Relaxed structures from a DFT study of these cases:
- HfCl4 adsorbed on a full inhibitor layer of butylamine (bound by BuNH2 → C4H10N* + ½ H2; 6.1 per nm²) on bare W(110)
- the reaction HfCl4 → HfCl3* + Cl* at a full inhibitor layer of butylamine (bound by BuNH2 → C4H10N* + ½ H2; 6.1 per nm²) on bare W(110)
- the reaction [C4H9N]H* + HfCl4 → [C4H9N]HfCl3* + HCl at a full inhibitor layer of butylamine (bound by BuNH2 → C4H10N* + ½ H2; 6.1 per nm²) on bare W(110)
- HfCl4 adsorbed on a full inhibitor layer of butylamine (bound by BuNH2 → C4H10N* + ½ H2; 6.1 per nm²), less one molecule per cell, on bare W(110)
- the reaction [C4H9N]H* + HfCl4 → [C4H9N]HfCl3* + HCl at a full inhibitor layer of butylamine (bound by BuNH2 → C4H10N* + ½ H2; 6.1 per nm²), less one molecule per cell, on bare W(110)
- the reaction HfCl4 → HfCl3* + Cl* at a full inhibitor layer of butylamine (bound by BuNH2 → C4H10N* + ½ H2; 6.1 per nm²), less one molecule per cell, on bare W(110)

They can include metastable forms and reference structures, such as a clean host or a free molecule. Learned potentials proposed many of the starting structures, and made any amorphous part.

A slab (C32H80N8W84), relaxed in r2SCAN+rVV10 with the first 42 atoms held:
204
Lattice="12.9382 0 0 -5.9863 11.47 0 0 0 27.5" pbc="T T F"
W 3.862 0.273 6
W 11.586 0.819 6
W 6.373 1.365 6
W 1.159 1.912 6
W 8.883 2.458 6
W 3.669 3.004 6
W -1.545 3.55 6
W 6.179 4.096 6
W 0.965 4.643 6
W 8.69 5.189 6
W 3.476 5.735 6
W -1.738 6.281 6
W 5.986 6.827 6
W 0.772 7.374 6
W 8.497 7.92 6
W 3.283 8.466 6
W -1.931 9.012 6
W 5.793 9.558 6
W 0.579 10.104 6
W -4.635 10.651 6
W 3.09 11.197 6
W 0 0 8.235
W 7.724 0.546 8.235
W 2.51 1.092 8.235
W 10.235 1.639 8.235
W 5.021 2.185 8.235
W -0.193 2.731 8.235
W 7.531 3.277 8.235
W 2.317 3.823 8.235
W 10.042 4.37 8.235
W 4.828 4.916 8.235
W -0.386 5.462 8.235
W 7.338 6.008 8.235
W 2.124 6.554 8.235
W -3.09 7.101 8.235
W 4.635 7.647 8.235
W -0.579 8.193 8.235
W 7.145 8.739 8.235
W 1.931 9.285 8.235
W -3.283 9.832 8.235
W 4.441 10.378 8.235
W -0.772 10.924 8.235
W 0.768 7.368 10.447
W 3.855 0.258 10.46
W 11.587 0.823 10.476
W 6.374 1.369 10.472
W 1.166 1.924 10.46
W 8.886 2.46 10.488
W 3.683 3.027 10.463
W -1.55 3.539 10.463
W 6.186 4.113 10.48
W 0.974 4.638 10.479
W 8.69 5.19 10.48
W 3.481 5.74 10.496
W -1.743 6.273 10.483
W 5.99 6.837 10.503
W 8.494 7.913 10.493
W 3.283 8.466 10.475
W -1.939 9.007 10.491
W 5.788 9.538 10.457
W 0.567 10.102 10.466
W -4.645 10.633 10.469
W 3.097 11.208 10.459
W -0.357 5.434 12.549
W 1.88 9.284 12.537
W 0.029 0.027 12.559
W 2.541 1.056 12.557
W 5.028 2.228 12.58
W 7.632 0.559 12.669
W 10.287 1.598 12.673
W -0.146 2.695 12.72
W 7.598 3.235 12.657
W 2.354 3.855 12.709
W 10.072 4.324 12.689
W 4.869 4.859 12.695
W 7.339 6.073 12.689
W 2.118 6.527 12.689
W -3.069 7.013 12.673
W 4.583 7.766 12.683
W -0.584 8.202 12.685
W 7.118 8.732 12.721
W -3.321 9.89 12.693
W 4.399 10.402 12.677
W -0.812 10.889 12.703
N 6.367 0.089 14.419
N 10.128 0.24 14.396
N 1.167 3.147 14.409
N 8.917 3.607 14.422
N 6.155 5.37 14.405
N 3.266 7.197 14.377
N -1.721 7.496 14.405
N -4.539 9.241 14.408
H 9.187 0.011 14.711
H 6.466 4.458 14.738
H 5.522 1.989 14.797
H 1.489 2.253 14.778
H 9.148 2.681 14.778
H 3.563 6.335 14.829
H -1.443 6.582 14.761
H -4.23 8.349 14.792
H 2.348 8.992 14.979
H 0.636 10.73 14.952
H 0.453 4.937 15.214
H -5.352 11.009 15.176
H 8.668 5.512 15.257
H 5.508 7.141 15.327
H -2.207 9.339 15.282
H 11.885 0.833 15.353
C 5.921 1.119 15.366
C 2.848 8.117 15.44
C -4.807 10.131 15.544
C 10.987 0.257 15.591
C 0.887 3.993 15.575
C 9.048 4.533 15.568
C 5.94 6.179 15.616
C -1.71 8.408 15.564
H 4.039 0.204 15.734
H 10.118 4.684 15.789
H -0.673 8.69 15.802
H 5.306 10.702 15.82
H 6.774 1.541 15.92
H 0.984 7.187 15.941
H 3.733 8.528 15.953
H -3.863 10.521 15.951
H -0.999 3.113 16.066
H 1.829 4.26 16.078
H 6.909 6.416 16.075
H 4.095 5.215 16.204
C 4.845 0.655 16.328
H 6.374 9.134 16.261
H 8.292 0.052 16.453
H 3.941 2.588 16.463
C 1.917 7.459 16.451
H 10.007 1.875 16.59
C -0.046 3.321 16.569
H 7.297 3.884 16.641
C 5.073 5.458 16.641
H -3.358 7.461 16.57
C 7.346 9.45 16.657
C 10.281 0.839 16.803
C 8.359 4.054 16.837
H 2.367 6.515 16.781
C -2.342 7.798 16.803
H 0.376 2.347 16.858
H 5.516 4.482 16.866
H 7.856 8.526 16.957
H -0.745 11.34 16.987
H 8.761 3.08 17.129
H -1.791 6.89 17.08
C 9.065 0.026 17.231
C 4.296 1.812 17.153
H 3.387 10.45 17.306
H 1.092 9.228 17.363
H 2.332 0.978 17.504
H -0.743 5.109 17.52
H 10.989 0.88 17.638
H 6.859 11.341 17.556
H 5.108 2.265 17.736
H 4.412 7.185 17.749
C 1.637 8.326 17.671
H -2.912 9.666 17.69
C -0.266 4.167 17.815
H 8.072 5.981 17.75
C 4.892 6.221 17.945
C 7.168 10.341 17.88
C 8.536 5.021 18
C -2.359 8.767 17.978
C 3.162 1.397 18.079
H 9.602 5.232 18.132
H 2.587 8.68 18.088
H 0.707 4.446 18.236
H -1.336 9.103 18.18
H 5.875 6.456 18.368
H -0.071 7.189 18.386
H 5.178 9.666 18.408
H -4.803 10.476 18.376
C 8.449 0.472 18.549
H 8.026 1.476 18.475
H 10.845 3.217 18.502
H 3.098 5.161 18.544
H 2.777 2.244 18.653
H 3.489 0.63 18.789
C 0.868 7.596 18.764
C -1.103 3.478 18.883
C 6.16 9.786 18.875
H 1.658 11.269 18.857
C 4.076 5.426 18.956
H -3.998 7.865 19.076
H -0.625 2.553 19.216
H 6.901 4.225 19.183
H 4.579 4.49 19.214
H 1.453 6.759 19.152
C -2.962 8.172 19.242
H 6.469 8.803 19.239
H 9.198 0.485 19.347
C 7.955 4.492 19.303
H 8.487 3.596 19.634
H -2.406 7.286 19.563
H 0.635 8.257 19.601
H 6.042 10.441 19.741
H -1.241 4.118 19.758
H 3.912 5.984 19.88
H 8.022 5.233 20.103
H -2.955 8.887 20.067

A slab (C32H80N8W84), relaxed in r2SCAN+rVV10 with the first 42 atoms held:
204
Lattice="12.9382 0 0 -5.9863 11.47 0 0 0 27.5" pbc="T T F"
W 3.862 0.273 6
W 11.586 0.819 6
W 6.373 1.365 6
W 1.159 1.912 6
W 8.883 2.458 6
W 3.669 3.004 6
W -1.545 3.55 6
W 6.179 4.096 6
W 0.965 4.643 6
W 8.69 5.189 6
W 3.476 5.735 6
W -1.738 6.281 6
W 5.986 6.827 6
W 0.772 7.374 6
W 8.497 7.92 6
W 3.283 8.466 6
W -1.931 9.012 6
W 5.793 9.558 6
W 0.579 10.104 6
W -4.635 10.651 6
W 3.09 11.197 6
W 0 0 8.235
W 7.724 0.546 8.235
W 2.51 1.092 8.235
W 10.235 1.639 8.235
W 5.021 2.185 8.235
W -0.193 2.731 8.235
W 7.531 3.277 8.235
W 2.317 3.823 8.235
W 10.042 4.37 8.235
W 4.828 4.916 8.235
W -0.386 5.462 8.235
W 7.338 6.008 8.235
W 2.124 6.554 8.235
W -3.09 7.101 8.235
W 4.635 7.647 8.235
W -0.579 8.193 8.235
W 7.145 8.739 8.235
W 1.931 9.285 8.235
W -3.283 9.832 8.235
W 4.441 10.378 8.235
W -0.772 10.924 8.235
W 1.173 1.921 10.445
W 5.792 9.533 10.441
W 3.857 0.26 10.461
W 11.581 0.821 10.496
W 6.377 1.367 10.477
W 8.892 2.449 10.505
W 3.683 3.019 10.459
W -1.549 3.529 10.485
W 6.19 4.108 10.48
W 0.975 4.647 10.458
W 8.694 5.19 10.483
W 3.482 5.745 10.49
W -1.744 6.281 10.469
W 5.989 6.833 10.497
W 0.765 7.37 10.452
W 8.493 7.914 10.491
W 3.282 8.462 10.476
W -1.943 9.01 10.49
W 0.565 10.101 10.467
W -4.638 10.637 10.475
W 3.098 11.214 10.475
W 1.862 9.259 12.53
W -5.961 11.454 12.522
W 2.515 1.116 12.594
W 5.038 2.242 12.588
W 2.365 3.832 12.618
W -0.358 5.399 12.561
W 7.641 0.575 12.668
W -0.136 2.754 12.684
W 7.592 3.238 12.669
W 10.041 4.381 12.666
W 4.878 4.868 12.701
W 7.327 6.075 12.688
W 2.122 6.505 12.7
W -3.075 7.031 12.679
W 4.576 7.757 12.675
W -0.595 8.194 12.685
W 7.117 8.72 12.727
W -3.325 9.908 12.692
W 4.42 10.38 12.681
W -0.829 10.881 12.697
W 10.328 1.557 12.837
N 9.861 0.03 14.449
N 6.339 0.08 14.396
N 11.811 2.105 14.426
N 8.924 3.658 14.409
N 6.128 5.413 14.423
N 3.262 7.167 14.382
N -1.744 7.502 14.404
N -4.59 9.311 14.415
H 2.881 11.262 14.496
H -1.453 6.586 14.747
H 12.149 1.209 14.769
H 5.245 1.845 14.83
H 9.174 2.739 14.779
H 6.421 4.507 14.786
H 3.571 6.316 14.847
H -4.271 8.445 14.848
H 2.235 8.913 14.938
H 0.609 10.721 14.93
H -5.563 11.042 15.091
H -1.329 4.006 15.238
C 5.902 1.11 15.347
H 8.366 5.466 15.304
H 5.476 7.216 15.276
H -2.272 9.318 15.318
C 2.803 8.09 15.42
C -4.91 10.252 15.499
C -1.177 2.985 15.6
C 8.938 4.577 15.568
C 5.967 6.292 15.593
C -1.74 8.398 15.574
H 6.756 1.697 15.708
H 0.948 3.18 15.768
H 9.957 4.936 15.753
H -0.707 8.706 15.797
H -4.001 10.772 15.84
H 3.661 8.572 15.914
C 4.305 11.391 15.858
H 6.954 6.606 15.961
H 1.009 7.054 15.971
H 4.731 10.398 16.039
H 4.242 0.019 16.142
H 11.071 0.643 16.097
H 10.91 2.725 16.247
C 0.101 2.922 16.417
H 4.232 5.287 16.416
H 6.391 9.156 16.353
C 5.121 0.554 16.522
H 8.603 1.078 16.468
C 1.923 7.413 16.462
H -3.34 7.381 16.597
H 2.383 10.821 16.616
H 7.399 3.584 16.713
C 5.22 5.635 16.747
C 7.347 9.578 16.683
C 9.101 0.152 16.776
H 0.272 1.89 16.755
C 8.429 3.935 16.849
H 2.44 6.519 16.833
C -2.328 7.747 16.815
H 4.028 2.345 16.97
H 7.957 8.724 17.005
H -0.244 11.286 17.05
H 9.026 3.04 17.068
H 5.752 4.729 17.059
H -1.741 6.852 17.067
H 0.013 4.89 17.261
H 0.954 9.146 17.291
C 4.701 1.653 17.49
C 0.057 3.854 17.619
H 4.512 7.454 17.65
C 1.592 8.323 17.638
H 6.47 11.327 17.582
H 5.585 2.24 17.771
H 7.925 5.775 17.838
H -2.987 9.557 17.762
C 5.089 6.57 17.943
C 7.144 10.514 17.868
H 2.19 3.828 17.974
C 8.519 4.877 18.04
C -2.354 8.697 18.005
H 2.515 8.791 18.004
H 9.555 5.219 18.143
H -4.839 10.992 18.116
H -0.867 3.685 18.188
H 6.083 6.943 18.215
H -1.349 9.106 18.161
C 9.44 0.233 18.256
H 10.115 1.082 18.428
H 0.01 7.076 18.444
H 3.118 0.567 18.495
C 1.262 3.668 18.529
H 4.009 10.809 18.558
C 4.032 1.112 18.745
H 7.606 1.251 18.807
C 0.911 7.59 18.785
H 1.292 2.65 18.926
H 3.449 5.534 18.908
H 5.649 9.31 18.88
H 1.558 10.97 19.007
C 8.188 0.377 19.113
C 6.596 9.808 19.1
C 4.443 5.911 19.153
H 1.578 6.838 19.211
H -3.843 7.614 19.15
H 4.695 0.419 19.272
H 7.041 3.853 19.254
C 8.062 4.235 19.342
C -2.844 8.037 19.286
H 3.763 1.913 19.435
H 1.249 4.359 19.375
H 5.037 5.062 19.499
H 7.291 9.043 19.454
H 8.704 3.391 19.607
H -2.183 7.22 19.584
H 0.621 8.273 19.587
H 6.423 10.508 19.92
H 4.342 6.61 19.986
H -2.891 8.749 20.113
H 8.429 0.49 20.172
H 8.083 4.946 20.171

A slab (C32Cl4H80HfN8W84), relaxed in r2SCAN+rVV10 with the first 42 atoms held:
209
Lattice="12.9382 0 0 -5.9863 11.47 0 0 0 30" pbc="T T F"
W 3.862 0.273 6
W 11.586 0.819 6
W 6.373 1.365 6
W 1.159 1.912 6
W 8.883 2.458 6
W 3.669 3.004 6
W -1.545 3.55 6
W 6.179 4.096 6
W 0.965 4.643 6
W 8.69 5.189 6
W 3.476 5.735 6
W -1.738 6.281 6
W 5.986 6.827 6
W 0.772 7.374 6
W 8.497 7.92 6
W 3.283 8.466 6
W -1.931 9.012 6
W 5.793 9.558 6
W 0.579 10.104 6
W -4.635 10.651 6
W 3.09 11.197 6
W 0 0 8.235
W 7.724 0.546 8.235
W 2.51 1.092 8.235
W 10.235 1.639 8.235
W 5.021 2.185 8.235
W -0.193 2.731 8.235
W 7.531 3.277 8.235
W 2.317 3.823 8.235
W 10.042 4.37 8.235
W 4.828 4.916 8.235
W -0.386 5.462 8.235
W 7.338 6.008 8.235
W 2.124 6.554 8.235
W -3.09 7.101 8.235
W 4.635 7.647 8.235
W -0.579 8.193 8.235
W 7.145 8.739 8.235
W 1.931 9.285 8.235
W -3.283 9.832 8.235
W 4.441 10.378 8.235
W -0.772 10.924 8.235
W 1.182 1.922 10.446
W 0.96 4.66 10.437
W 5.792 9.539 10.429
W 3.856 0.282 10.482
W 11.578 0.814 10.496
W 6.366 1.362 10.486
W 8.894 2.445 10.506
W 3.681 3.004 10.46
W -1.557 3.519 10.475
W 6.183 4.099 10.493
W 8.689 5.176 10.474
W 3.476 5.76 10.49
W -1.757 6.279 10.463
W 5.992 6.832 10.48
W 0.757 7.376 10.455
W 8.485 7.905 10.478
W 3.279 8.467 10.477
W -1.95 9.015 10.489
W 0.555 10.095 10.464
W -4.63 10.643 10.479
W 3.094 11.221 10.487
W -5.953 11.438 12.52
W 7.688 0.532 12.604
W -0.181 2.697 12.622
W 2.305 3.878 12.588
W -0.369 5.346 12.55
W 1.836 9.281 12.571
W 2.515 1.147 12.745
W 5.049 2.222 12.702
W 7.625 3.186 12.671
W 10.058 4.343 12.667
W 4.875 4.891 12.669
W 7.335 6.031 12.674
W 2.145 6.632 12.742
W -3.083 6.992 12.658
W 4.614 7.763 12.658
W -0.636 8.147 12.665
W 7.139 8.701 12.7
W -3.313 9.852 12.676
W 4.425 10.376 12.694
W -0.859 10.868 12.669
W 10.374 1.498 12.97
N 0.742 10.86 14.24
H 0.631 9.808 14.276
N 9.001 3.532 14.395
N 6.218 5.475 14.436
N 3.474 7.21 14.4
N -1.707 7.307 14.362
N -4.513 9.011 14.397
N -1.009 2.075 14.474
Cl 1.211 5.21 14.581
H -1.452 6.357 14.633
N 4.106 11.349 14.571
H 9.213 2.583 14.729
H -4.178 8.11 14.736
H -0.589 1.213 14.811
H 6.479 4.579 14.842
H 3.804 6.326 14.792
H 3.124 11.268 14.797
Hf 3.328 3.258 15.009
H 2.73 9.006 15.147
Cl 5.542 2.412 15.225
H 5.793 7.381 15.22
Cl 2.195 1.203 15.332
H -1.356 3.952 15.331
H -5.334 10.698 15.286
H 8.476 5.287 15.402
C 3.131 8.069 15.549
H -2.232 9.005 15.495
C -0.822 3.034 15.582
H 0.236 3.298 15.623
C 8.974 4.347 15.634
C 6.225 6.436 15.563
C -1.628 8.102 15.599
C -4.645 9.893 15.558
H 7.334 0.784 15.694
H -0.594 8.443 15.736
H 5.22 9.982 15.725
C 0.936 11.243 15.659
H 7.265 6.677 15.822
H -3.678 10.365 15.752
C 4.84 11.006 15.813
H 11.706 0.164 15.941
H 9.993 4.617 15.928
H 4.822 0.086 16.061
H 1.168 7.365 16.087
H 4.054 8.331 16.081
H 1.7 10.583 16.07
C 2.163 7.426 16.537
H 7.265 3.448 16.59
H 4.465 5.774 16.62
C -0.284 11.147 16.566
H 2.473 6.392 16.713
H -3.027 6.875 16.685
C 8.32 3.62 16.799
C 5.53 5.921 16.812
C -2.016 7.283 16.82
H 6.798 8.961 16.809
H -0.505 10.099 16.773
H 8.765 2.62 16.891
H -1.345 6.414 16.88
C 7.846 9.265 16.863
C -1.154 2.543 16.978
H 3.186 10.368 17.016
H 9.443 0.622 17.06
H 10.74 2.233 17.063
H 5.914 4.927 17.066
H 8.424 8.354 17.059
C 3.971 11.124 17.059
H -0.537 1.662 17.191
Cl 2.866 3.828 17.35
H 6.294 1.418 17.68
H -1.44 4.496 17.828
H 5.229 7.807 17.796
H 1.516 9.056 17.81
H -5.509 11.137 17.833
C 5.955 0.398 17.887
H 0.212 3.916 17.905
C 2.057 8.106 17.897
C -0.831 3.607 18.022
H 8.021 5.347 18.04
C 5.684 6.836 18.022
C -4.877 10.26 18.004
H -3.85 10.637 17.952
C 8.459 4.347 18.127
C -1.939 8.068 18.122
H -2.602 8.935 18.061
H 6.745 7.042 18.197
H -0.93 8.474 18.242
H 3.904 0.97 18.269
H 3.057 8.355 18.271
H 9.516 4.499 18.358
H 5.173 9.94 18.373
C 4.704 10.929 18.376
H 0.796 11.378 18.417
H 11.502 0.183 18.471
H 0.411 6.83 18.493
C 4.721 0.45 18.777
C 1.354 7.198 18.901
H -1.61 10.916 19.035
H 6.725 3.436 19.065
H 4.012 6.01 19.123
H 1.961 6.319 19.119
C 7.789 3.586 19.264
C 5.059 6.265 19.286
H -3.32 6.847 19.267
C -2.297 7.226 19.339
H 8.237 2.596 19.382
C -1.067 3.119 19.443
H -1.635 6.361 19.429
C 7.806 9.69 19.392
H 6.793 9.298 19.494
H 2.965 10.33 19.537
H 9.317 0.582 19.617
H 10.836 2.796 19.588
H 5.568 5.35 19.595
H -4.444 8.871 19.609
C 3.78 11.057 19.579
H 4.923 0.983 19.708
H -0.42 2.267 19.671
H 1.139 7.71 19.841
H 5.115 6.977 20.113
H -0.855 3.899 20.177
H 7.885 4.112 20.215
H -4.992 10.453 20.161
H -2.217 7.803 20.263
H 4.321 10.901 20.514

A slab (C32H80N8W84), relaxed in r2SCAN+rVV10 with the first 42 atoms held:
204
Lattice="12.9382 0 0 -5.9863 11.47 0 0 0 27.5" pbc="T T F"
W 3.862 0.273 6
W 11.586 0.819 6
W 6.373 1.365 6
W 1.159 1.912 6
W 8.883 2.458 6
W 3.669 3.004 6
W -1.545 3.55 6
W 6.179 4.096 6
W 0.965 4.643 6
W 8.69 5.189 6
W 3.476 5.735 6
W -1.738 6.281 6
W 5.986 6.827 6
W 0.772 7.374 6
W 8.497 7.92 6
W 3.283 8.466 6
W -1.931 9.012 6
W 5.793 9.558 6
W 0.579 10.104 6
W -4.635 10.651 6
W 3.09 11.197 6
W 0 0 8.235
W 7.724 0.546 8.235
W 2.51 1.092 8.235
W 10.235 1.639 8.235
W 5.021 2.185 8.235
W -0.193 2.731 8.235
W 7.531 3.277 8.235
W 2.317 3.823 8.235
W 10.042 4.37 8.235
W 4.828 4.916 8.235
W -0.386 5.462 8.235
W 7.338 6.008 8.235
W 2.124 6.554 8.235
W -3.09 7.101 8.235
W 4.635 7.647 8.235
W -0.579 8.193 8.235
W 7.145 8.739 8.235
W 1.931 9.285 8.235
W -3.283 9.832 8.235
W 4.441 10.378 8.235
W -0.772 10.924 8.235
W 0.759 7.371 10.445
W 3.853 0.261 10.46
W 11.586 0.807 10.471
W 6.371 1.363 10.465
W 1.178 1.936 10.461
W 8.885 2.457 10.483
W 3.677 3.017 10.461
W -1.544 3.541 10.463
W 6.186 4.113 10.486
W 0.978 4.647 10.466
W 8.688 5.191 10.483
W 3.474 5.725 10.501
W -1.747 6.275 10.477
W 5.994 6.842 10.505
W 8.49 7.914 10.504
W 3.288 8.467 10.475
W -1.94 9.011 10.492
W 5.791 9.539 10.463
W 0.565 10.099 10.463
W -4.644 10.64 10.475
W 3.101 11.204 10.462
W 1.886 9.283 12.529
W 0.009 0.041 12.561
W 2.519 1.108 12.59
W 5.038 2.204 12.576
W -0.19 2.729 12.599
W 7.585 3.214 12.648
W -0.358 5.409 12.561
W 2.09 6.538 12.64
W 7.635 0.542 12.655
W 10.271 1.58 12.677
W 10.064 4.325 12.681
W 4.914 4.843 12.681
W 7.347 6.07 12.725
W -3.071 7 12.682
W 4.591 7.753 12.668
W -0.591 8.189 12.682
W 7.125 8.743 12.738
W -3.313 9.905 12.674
W 4.404 10.403 12.708
W -0.815 10.883 12.712
W 2.365 3.838 12.875
N 3.222 7.16 14.322
N 10.064 0.253 14.434
N 8.982 3.484 14.375
N 6.179 5.363 14.447
N -1.696 7.432 14.396
N -4.505 9.287 14.402
N 0.443 11.448 14.415
H 9.177 2.519 14.647
H 9.103 0.067 14.719
H -1.428 6.497 14.707
H 6.473 4.456 14.808
H 3.46 6.281 14.776
H -4.205 8.411 14.827
N 2.271 3.729 14.863
H 0.724 10.583 14.873
H 2.353 8.969 14.96
H 5.513 1.762 15.059
H -5.221 11.131 15.107
H 2.989 3.186 15.33
H 5.494 7.158 15.263
C 2.902 8.108 15.392
H -2.228 9.185 15.432
C 6.141 0.954 15.476
H 0.828 5.076 15.502
H 8.679 5.235 15.493
C -4.633 10.279 15.477
H 11.811 0.12 15.604
H 0.332 3.402 15.627
C 9.176 4.27 15.613
C 5.654 6.127 15.592
C -1.646 8.278 15.604
C 10.805 0.54 15.684
H 10.249 4.484 15.74
H -3.645 10.707 15.71
H 7.07 1.442 15.804
H 10.938 1.626 15.809
C 1.191 4.081 15.779
H 3.829 8.534 15.803
H -0.613 8.619 15.773
H 4.676 5.705 15.874
H 1.118 7.165 16.121
H 4.442 0.01 16.405
C 2.099 7.466 16.508
H 6.642 9.481 16.584
C 5.456 0.328 16.68
H 7.426 6.638 16.723
H -3.137 7.167 16.693
H 8.989 0.164 16.77
H 9.081 2.508 16.835
H 7.593 3.418 16.801
C 8.682 3.529 16.846
H 2.61 6.54 16.798
C -2.114 7.536 16.847
C 7.701 9.715 16.751
C 6.464 6.134 16.874
H 4.186 10.349 16.897
C 4.08 11.439 16.892
H -1.491 6.639 16.985
H 8.194 8.766 16.997
H 0.014 10.885 16.957
C 1.59 4.033 17.249
H 6.68 5.108 17.184
H 2.253 1.976 17.259
H 2.585 4.479 17.376
H 1.318 9.212 17.501
H 0.387 0.141 17.664
H 4.832 2.15 17.655
H 0.571 2.213 17.676
H 5.524 7.876 17.728
C 1.949 8.346 17.739
C 1.575 2.626 17.827
H 0.897 4.659 17.825
C 5.431 1.259 17.886
C -5.071 10.687 17.909
H 4.671 6.378 18.031
C 5.674 6.822 17.986
H 2.928 8.755 18.01
H -2.702 9.267 17.973
H -4.016 10.975 17.98
H 6.449 1.618 18.074
C 9.093 4.215 18.143
H 8.822 5.274 18.093
C -2.043 8.401 18.097
C 10.498 0.54 18.237
H 10.383 1.629 18.221
H 10.186 4.191 18.229
H -1.032 8.81 18.192
H 11.561 0.357 18.397
H 0.432 7.103 18.663
C 1.375 7.586 18.927
H 3.882 0.209 18.987
C 4.899 0.579 19.14
H 2.063 6.8 19.249
H 6.371 9.773 19.19
C 7.399 10.141 19.248
H 8.63 0.097 19.254
C 1.929 2.59 19.306
H 7.369 3.612 19.308
H 7.35 7.098 19.333
H -3.433 7.262 19.311
C 8.459 3.587 19.377
C 6.332 6.705 19.353
C -2.413 7.649 19.368
H -0.462 11.191 19.405
C 3.719 11.42 19.396
H 8.753 2.541 19.488
H 2.929 2.996 19.48
H -1.752 6.792 19.525
H 3.891 10.344 19.48
H 8.027 9.306 19.565
H 1.91 1.574 19.704
H 6.387 5.662 19.671
H 1.188 8.242 19.781
H 1.223 3.19 19.886
H 4.882 1.259 19.994
H -5.502 10.902 20.031
H 5.78 7.26 20.115
H -2.347 8.289 20.25
H 9.983 0.406 20.348
H 8.747 4.115 20.289
